Relaxed structures from a DFT study of CHCHCHCHCH adsorbed on Si-terminated CoSi2(111)

They can include metastable forms and reference structures, such as a clean host or a free molecule. Learned potentials proposed many of the starting structures, and made any amorphous part.

A slab (C5Co36H5Si72), relaxed in rev-vdW-DF2 with the first 54 atoms held:
118
Lattice="11.3475 0 0 -5.6737 9.8272 0 0 0 27.5" pbc="T T F"
Si 0 2.184 6
Si 3.783 2.184 6
Si 7.565 2.184 6
Si -1.891 5.46 6
Si 1.891 5.46 6
Si 5.674 5.46 6
Si -3.782 8.735 6
Si 0 8.735 6
Si 3.783 8.735 6
Co 1.891 1.092 6.772
Co 5.674 1.092 6.772
Co 9.456 1.092 6.772
Co 0 4.368 6.772
Co 3.783 4.368 6.772
Co 7.565 4.368 6.772
Co -1.891 7.643 6.772
Co 1.891 7.643 6.772
Co 5.674 7.643 6.772
Si 0 0 7.544
Si 3.783 0 7.544
Si 7.565 0 7.544
Si -1.891 3.276 7.544
Si 1.891 3.276 7.544
Si 5.674 3.276 7.544
Si -3.783 6.552 7.544
Si 0 6.552 7.544
Si 3.783 6.552 7.544
Si 1.891 1.092 9.088
Si 5.674 1.092 9.088
Si 9.456 1.092 9.088
Si 0 4.368 9.088
Si 3.783 4.368 9.088
Si 7.565 4.368 9.088
Si -1.891 7.643 9.088
Si 1.891 7.643 9.088
Si 5.674 7.643 9.088
Co 0 0 9.861
Co 3.783 0 9.861
Co 7.565 0 9.861
Co -1.891 3.276 9.861
Co 1.891 3.276 9.861
Co 5.674 3.276 9.861
Co -3.783 6.552 9.861
Co 0 6.552 9.861
Co 3.783 6.552 9.861
Si 0 2.184 10.633
Si 3.783 2.184 10.633
Si 7.565 2.184 10.633
Si -1.891 5.46 10.633
Si 1.891 5.46 10.633
Si 5.674 5.46 10.633
Si -3.782 8.735 10.633
Si 0 8.735 10.633
Si 3.783 8.735 10.633
Si 3.803 0 12.181
Si -1.866 3.244 12.194
Si 5.69 3.25 12.194
Si 1.924 3.257 12.196
Si 3.814 6.543 12.182
Si -3.758 6.55 12.188
Si 0.021 6.555 12.188
Si -5.648 9.82 12.181
Si 1.913 9.823 12.188
Co -1.871 5.437 12.92
Co 5.701 5.443 12.921
Co 1.918 5.463 12.924
Co 3.806 8.732 12.933
Co 0.031 2.161 12.959
Co 3.807 2.162 12.975
Co 7.577 2.166 12.951
Co -3.765 8.742 12.955
Co 0.019 8.75 12.954
Si 9.472 1.081 13.715
Si 0.023 4.356 13.677
Si 3.802 4.357 13.7
Si 7.578 4.353 13.708
Si -1.877 7.633 13.659
Si 1.903 7.645 13.696
Si 5.683 7.629 13.679
Si 1.913 1.082 13.77
Si 5.694 1.089 13.779
Si -1.882 5.429 15.224
Si 1.911 5.497 15.218
Si 5.694 5.455 15.227
Si 3.769 8.715 15.228
Si 0.026 2.147 15.272
Si 3.812 2.156 15.285
Si 7.578 2.161 15.27
Si -3.826 8.732 15.252
Si 0.007 8.75 15.261
Co -1.901 7.606 15.928
Co 9.498 1.079 16.025
Co 7.583 4.349 16.019
Co 0.018 4.362 15.966
Co 3.799 4.365 16
Co 5.652 7.631 15.973
Co 1.881 7.655 16.014
Co 1.94 1.102 16.162
Co 5.708 1.12 16.176
Si 1.908 3.355 16.583
Si -0.009 6.532 16.639
Si 7.557 6.54 16.638
Si -1.863 3.28 16.674
Si 5.69 3.345 16.69
Si 3.776 6.545 16.681
Si -1.88 9.708 16.653
Si 1.959 9.824 16.677
Si 5.595 9.742 16.829
C 1.361 0.341 17.935
C 4.674 0.479 18.127
C 1.726 1.682 18.303
H -3.746 9.331 18.368
H 0.865 2.351 18.474
H -0.219 9.67 18.559
C 4.178 1.504 19.01
C 2.925 2.059 19.058
H 4.894 1.892 19.746
H 2.786 2.902 19.741

A slab (C5Co36H5Si72), relaxed in rev-vdW-DF2 with the first 54 atoms held:
118
Lattice="11.3475 0 0 -5.6737 9.8272 0 0 0 27.5" pbc="T T F"
Si 0 2.184 6
Si 3.783 2.184 6
Si 7.565 2.184 6
Si -1.891 5.46 6
Si 1.891 5.46 6
Si 5.674 5.46 6
Si -3.782 8.735 6
Si 0 8.735 6
Si 3.783 8.735 6
Co 1.891 1.092 6.772
Co 5.674 1.092 6.772
Co 9.456 1.092 6.772
Co 0 4.368 6.772
Co 3.783 4.368 6.772
Co 7.565 4.368 6.772
Co -1.891 7.643 6.772
Co 1.891 7.643 6.772
Co 5.674 7.643 6.772
Si 0 0 7.544
Si 3.783 0 7.544
Si 7.565 0 7.544
Si -1.891 3.276 7.544
Si 1.891 3.276 7.544
Si 5.674 3.276 7.544
Si -3.783 6.552 7.544
Si 0 6.552 7.544
Si 3.783 6.552 7.544
Si 1.891 1.092 9.088
Si 5.674 1.092 9.088
Si 9.456 1.092 9.088
Si 0 4.368 9.088
Si 3.783 4.368 9.088
Si 7.565 4.368 9.088
Si -1.891 7.643 9.088
Si 1.891 7.643 9.088
Si 5.674 7.643 9.088
Co 0 0 9.861
Co 3.783 0 9.861
Co 7.565 0 9.861
Co -1.891 3.276 9.861
Co 1.891 3.276 9.861
Co 5.674 3.276 9.861
Co -3.783 6.552 9.861
Co 0 6.552 9.861
Co 3.783 6.552 9.861
Si 0 2.184 10.633
Si 3.783 2.184 10.633
Si 7.565 2.184 10.633
Si -1.891 5.46 10.633
Si 1.891 5.46 10.633
Si 5.674 5.46 10.633
Si -3.782 8.735 10.633
Si 0 8.735 10.633
Si 3.783 8.735 10.633
Si -1.874 3.254 12.183
Si 1.907 3.254 12.186
Si 5.707 3.279 12.191
Si -3.765 6.543 12.179
Si 0.02 6.542 12.182
Si 3.807 6.553 12.196
Si -5.657 9.802 12.181
Si -1.882 9.803 12.191
Si 1.93 9.797 12.195
Co 0.005 2.159 12.943
Co 3.817 2.176 12.923
Co 7.59 2.154 12.925
Co -1.873 5.449 12.923
Co 1.905 5.444 12.926
Co 0.02 8.72 12.932
Co 5.694 5.473 12.959
Co -3.78 8.709 12.98
Co 3.817 8.723 12.992
Si 1.912 1.082 13.658
Si 5.695 1.075 13.704
Si 7.583 4.35 13.67
Si 0.016 4.351 13.689
Si 3.8 4.365 13.693
Si -1.873 7.627 13.699
Si 1.909 7.633 13.713
Si 9.466 1.079 13.765
Si 5.687 7.64 13.809
Si -0.003 2.173 15.235
Si 3.814 2.183 15.227
Si 7.582 2.155 15.232
Si -1.848 5.438 15.207
Si 1.89 5.447 15.226
Si -0.005 8.716 15.238
Si 5.709 5.495 15.27
Si -3.764 8.68 15.295
Si 3.826 8.75 15.314
Co 1.928 1.092 15.928
Co 7.576 4.346 15.944
Co 5.684 1.083 16.018
Co 0.018 4.347 16.005
Co 3.81 4.365 15.992
Co -1.884 7.607 16.01
Co 1.899 7.651 16.017
Co 9.42 1.107 16.151
Co 5.659 7.662 16.249
Si -1.907 3.337 16.631
Si 1.922 3.276 16.637
Si -1.878 9.816 16.649
Si 0.091 0.095 16.7
Si 5.683 3.271 16.651
Si 0.014 6.539 16.684
Si 3.695 6.492 16.652
Si 1.836 9.806 16.692
Si -3.655 6.433 16.801
C 6.351 6.811 18.007
C 10.454 0.815 18.074
H -0.677 1.828 18.433
H 5.756 5.965 18.379
C 5.98 8.128 18.367
H -4.536 8.851 18.451
C 4.787 8.466 19.148
C 4.252 9.715 19.055
H 9.115 0.194 19.726
H 4.357 7.705 19.806

A slab (C5Co36H5Si72), relaxed in rev-vdW-DF2 with the first 54 atoms held:
118
Lattice="11.3475 0 0 -5.6737 9.8272 0 0 0 27.5" pbc="T T F"
Si 0 2.184 6
Si 3.783 2.184 6
Si 7.565 2.184 6
Si -1.891 5.46 6
Si 1.891 5.46 6
Si 5.674 5.46 6
Si -3.782 8.735 6
Si 0 8.735 6
Si 3.783 8.735 6
Co 1.891 1.092 6.772
Co 5.674 1.092 6.772
Co 9.456 1.092 6.772
Co 0 4.368 6.772
Co 3.783 4.368 6.772
Co 7.565 4.368 6.772
Co -1.891 7.643 6.772
Co 1.891 7.643 6.772
Co 5.674 7.643 6.772
Si 0 0 7.544
Si 3.783 0 7.544
Si 7.565 0 7.544
Si -1.891 3.276 7.544
Si 1.891 3.276 7.544
Si 5.674 3.276 7.544
Si -3.783 6.552 7.544
Si 0 6.552 7.544
Si 3.783 6.552 7.544
Si 1.891 1.092 9.088
Si 5.674 1.092 9.088
Si 9.456 1.092 9.088
Si 0 4.368 9.088
Si 3.783 4.368 9.088
Si 7.565 4.368 9.088
Si -1.891 7.643 9.088
Si 1.891 7.643 9.088
Si 5.674 7.643 9.088
Co 0 0 9.861
Co 3.783 0 9.861
Co 7.565 0 9.861
Co -1.891 3.276 9.861
Co 1.891 3.276 9.861
Co 5.674 3.276 9.861
Co -3.783 6.552 9.861
Co 0 6.552 9.861
Co 3.783 6.552 9.861
Si 0 2.184 10.633
Si 3.783 2.184 10.633
Si 7.565 2.184 10.633
Si -1.891 5.46 10.633
Si 1.891 5.46 10.633
Si 5.674 5.46 10.633
Si -3.782 8.735 10.633
Si 0 8.735 10.633
Si 3.783 8.735 10.633
Si -1.856 3.262 12.189
Si 1.917 3.277 12.183
Si 5.693 3.263 12.188
Si 0.028 6.53 12.193
Si 3.802 6.529 12.193
Si 7.59 6.506 12.201
Si -5.637 9.822 12.19
Si -1.874 9.824 12.188
Si 1.917 9.808 12.182
Co 3.792 2.191 12.949
Co 7.589 2.173 12.913
Co -3.757 8.698 12.925
Co 0.013 8.725 12.917
Co 3.816 8.726 12.916
Co 0.036 2.188 12.952
Co -1.849 5.428 12.967
Co 1.91 5.443 12.967
Co 5.674 5.429 12.966
Si 1.911 1.06 13.694
Si 5.686 1.087 13.688
Si 9.479 1.086 13.689
Si 7.582 4.354 13.71
Si -1.872 7.623 13.715
Si 1.91 7.638 13.687
Si 5.69 7.626 13.712
Si 0.036 4.35 13.781
Si 3.78 4.352 13.781
Si 0.029 2.166 15.249
Si 3.787 2.165 15.246
Si 7.582 2.155 15.201
Si -3.76 8.707 15.24
Si 0.014 8.752 15.213
Si 3.808 8.752 15.214
Si -1.81 5.421 15.286
Si 5.634 5.423 15.287
Si 1.908 5.452 15.278
Co 1.907 1.053 15.996
Co 5.689 1.09 15.991
Co 9.473 1.089 15.993
Co 7.584 4.376 16.01
Co -1.871 7.61 16.031
Co 5.691 7.614 16.028
Co 1.91 7.671 15.974
Co 0.096 4.344 16.19
Co 3.722 4.346 16.191
Si 5.737 3.244 16.625
Si 9.422 3.241 16.628
Si 7.578 0.004 16.694
Si -3.771 6.556 16.682
Si 0.04 6.644 16.66
Si 3.777 6.644 16.655
Si -1.864 9.8 16.666
Si 5.672 9.801 16.668
Si 1.909 2.832 17.277
C 0.472 3.655 18.118
C 3.346 3.652 18.119
H -0.33 3.015 18.514
H 4.151 3.015 18.513
C 0.669 4.906 18.783
C 3.151 4.904 18.784
C 1.91 5.516 19.027
H -0.201 5.356 19.281
H 4.021 5.353 19.282
H 1.911 6.489 19.522

A slab (C5Co36H5Si72), relaxed in rev-vdW-DF2 with the first 54 atoms held:
118
Lattice="11.3475 0 0 -5.6737 9.8272 0 0 0 27.5" pbc="T T F"
Si 0 2.184 6
Si 3.783 2.184 6
Si 7.565 2.184 6
Si -1.891 5.46 6
Si 1.891 5.46 6
Si 5.674 5.46 6
Si -3.782 8.735 6
Si 0 8.735 6
Si 3.783 8.735 6
Co 1.891 1.092 6.772
Co 5.674 1.092 6.772
Co 9.456 1.092 6.772
Co 0 4.368 6.772
Co 3.783 4.368 6.772
Co 7.565 4.368 6.772
Co -1.891 7.643 6.772
Co 1.891 7.643 6.772
Co 5.674 7.643 6.772
Si 0 0 7.544
Si 3.783 0 7.544
Si 7.565 0 7.544
Si -1.891 3.276 7.544
Si 1.891 3.276 7.544
Si 5.674 3.276 7.544
Si -3.783 6.552 7.544
Si 0 6.552 7.544
Si 3.783 6.552 7.544
Si 1.891 1.092 9.088
Si 5.674 1.092 9.088
Si 9.456 1.092 9.088
Si 0 4.368 9.088
Si 3.783 4.368 9.088
Si 7.565 4.368 9.088
Si -1.891 7.643 9.088
Si 1.891 7.643 9.088
Si 5.674 7.643 9.088
Co 0 0 9.861
Co 3.783 0 9.861
Co 7.565 0 9.861
Co -1.891 3.276 9.861
Co 1.891 3.276 9.861
Co 5.674 3.276 9.861
Co -3.783 6.552 9.861
Co 0 6.552 9.861
Co 3.783 6.552 9.861
Si 0 2.184 10.633
Si 3.783 2.184 10.633
Si 7.565 2.184 10.633
Si -1.891 5.46 10.633
Si 1.891 5.46 10.633
Si 5.674 5.46 10.633
Si -3.782 8.735 10.633
Si 0 8.735 10.633
Si 3.783 8.735 10.633
Si 0.026 0 12.188
Si 3.805 0.005 12.188
Si -1.865 3.27 12.181
Si 1.912 3.277 12.181
Si 5.697 3.273 12.188
Si -3.756 6.522 12.194
Si 0.033 6.534 12.196
Si 3.8 6.528 12.194
Si 1.924 9.821 12.182
Co 7.589 2.182 12.933
Co -3.761 8.714 12.92
Co 0.027 8.74 12.923
Co 3.811 8.721 12.921
Co 0.018 2.192 12.955
Co 3.802 2.2 12.954
Co -1.859 5.438 12.958
Co 1.916 5.44 12.974
Co 5.687 5.443 12.95
Si 1.907 1.084 13.66
Si 5.687 1.095 13.695
Si 9.467 1.079 13.679
Si 7.582 4.358 13.715
Si -1.867 7.633 13.677
Si 1.912 7.635 13.699
Si 5.688 7.63 13.707
Si 0.024 4.359 13.77
Si 3.804 4.367 13.779
Si 7.553 2.165 15.227
Si -3.771 8.707 15.224
Si 3.805 8.733 15.226
Si 0.022 8.774 15.218
Si -0.04 2.182 15.252
Si 3.791 2.2 15.261
Si -1.863 5.425 15.272
Si 1.922 5.434 15.284
Si 5.69 5.439 15.269
Co 1.883 1.056 15.93
Co 5.665 1.105 16.014
Co 9.436 1.082 15.972
Co 7.609 4.357 16.025
Co -1.871 7.639 15.966
Co 1.909 7.642 15.998
Co 5.695 7.627 16.019
Co 0.052 4.379 16.162
Co 3.819 4.398 16.173
Si 0.019 6.633 16.584
Si -1.898 9.81 16.64
Si 5.668 9.818 16.639
Si 1.905 3.159 16.654
Si 5.743 3.275 16.676
Si -3.752 6.558 16.673
Si 3.801 6.623 16.689
Si 1.887 9.822 16.68
Si 9.38 3.192 16.828
C -0.531 3.622 17.934
C 2.785 3.767 18.125
C -0.166 4.965 18.297
H 0.037 2.787 18.371
H -1.027 5.633 18.468
H 3.567 3.134 18.559
C 2.287 4.795 19.005
C 1.033 5.347 19.05
H 3.003 5.187 19.738
H 0.892 6.193 19.729

A slab (C5Co36H5Si72), relaxed in rev-vdW-DF2 with the first 54 atoms held:
118
Lattice="11.3475 0 0 -5.6737 9.8272 0 0 0 27.5" pbc="T T F"
Si 0 2.184 6
Si 3.783 2.184 6
Si 7.565 2.184 6
Si -1.891 5.46 6
Si 1.891 5.46 6
Si 5.674 5.46 6
Si -3.782 8.735 6
Si 0 8.735 6
Si 3.783 8.735 6
Co 1.891 1.092 6.772
Co 5.674 1.092 6.772
Co 9.456 1.092 6.772
Co 0 4.368 6.772
Co 3.783 4.368 6.772
Co 7.565 4.368 6.772
Co -1.891 7.643 6.772
Co 1.891 7.643 6.772
Co 5.674 7.643 6.772
Si 0 0 7.544
Si 3.783 0 7.544
Si 7.565 0 7.544
Si -1.891 3.276 7.544
Si 1.891 3.276 7.544
Si 5.674 3.276 7.544
Si -3.783 6.552 7.544
Si 0 6.552 7.544
Si 3.783 6.552 7.544
Si 1.891 1.092 9.088
Si 5.674 1.092 9.088
Si 9.456 1.092 9.088
Si 0 4.368 9.088
Si 3.783 4.368 9.088
Si 7.565 4.368 9.088
Si -1.891 7.643 9.088
Si 1.891 7.643 9.088
Si 5.674 7.643 9.088
Co 0 0 9.861
Co 3.783 0 9.861
Co 7.565 0 9.861
Co -1.891 3.276 9.861
Co 1.891 3.276 9.861
Co 5.674 3.276 9.861
Co -3.783 6.552 9.861
Co 0 6.552 9.861
Co 3.783 6.552 9.861
Si 0 2.184 10.633
Si 3.783 2.184 10.633
Si 7.565 2.184 10.633
Si -1.891 5.46 10.633
Si 1.891 5.46 10.633
Si 5.674 5.46 10.633
Si -3.782 8.735 10.633
Si 0 8.735 10.633
Si 3.783 8.735 10.633
Si 7.587 0.009 12.195
Si -1.878 3.263 12.188
Si 1.923 3.264 12.188
Si 5.708 3.257 12.189
Si -3.754 6.528 12.192
Si 0.014 6.535 12.192
Si 3.825 6.523 12.191
Si -5.647 9.811 12.187
Si -1.856 9.812 12.188
Co 0.023 2.173 12.925
Co 3.811 2.165 12.939
Co 1.916 5.453 12.92
Co -3.755 8.723 12.92
Co 0.026 8.722 12.933
Co 3.808 8.714 12.916
Co 7.585 2.193 13.004
Co -1.878 5.443 12.957
Co 5.717 5.433 12.969
Si 1.913 1.082 13.697
Si 5.692 1.081 13.741
Si 9.477 1.079 13.685
Si 0.02 4.354 13.691
Si 3.804 4.353 13.678
Si -1.871 7.631 13.719
Si 1.914 7.636 13.698
Si 5.697 7.631 13.699
Si 7.591 4.368 13.806
Si 0.038 2.151 15.226
Si 1.901 5.455 15.228
Si -3.772 8.739 15.21
Si 0.026 8.711 15.232
Si 3.815 8.72 15.212
Si 3.8 2.147 15.253
Si 7.564 2.224 15.33
Si -1.861 5.427 15.271
Si 5.711 5.447 15.299
Co 1.905 1.075 16.012
Co 9.463 1.079 15.972
Co 0.022 4.331 15.982
Co 3.788 4.361 15.958
Co -1.851 7.632 16.033
Co 1.912 7.649 16.006
Co 5.675 7.648 16.007
Co 5.656 1.023 16.086
Co 7.599 4.455 16.21
Si -0.002 0.005 16.67
Si 5.605 3.248 16.685
Si 1.905 3.268 16.664
Si 0.037 6.517 16.665
Si 3.779 6.545 16.664
Si -3.776 6.697 16.665
Si -1.942 9.787 16.685
Si 1.947 9.826 16.676
Si -1.8 3.172 16.798
C 6.208 0.632 18.034
C 8.579 4.115 18.064
H -2.195 5 18.383
C 6.156 3.106 18.513
C 7.243 4.151 18.475
H 0.428 9.479 18.534
C 6.394 1.686 18.895
H 6.953 5.077 18.993
H 5.353 3.487 19.17
H 6.564 1.484 19.962
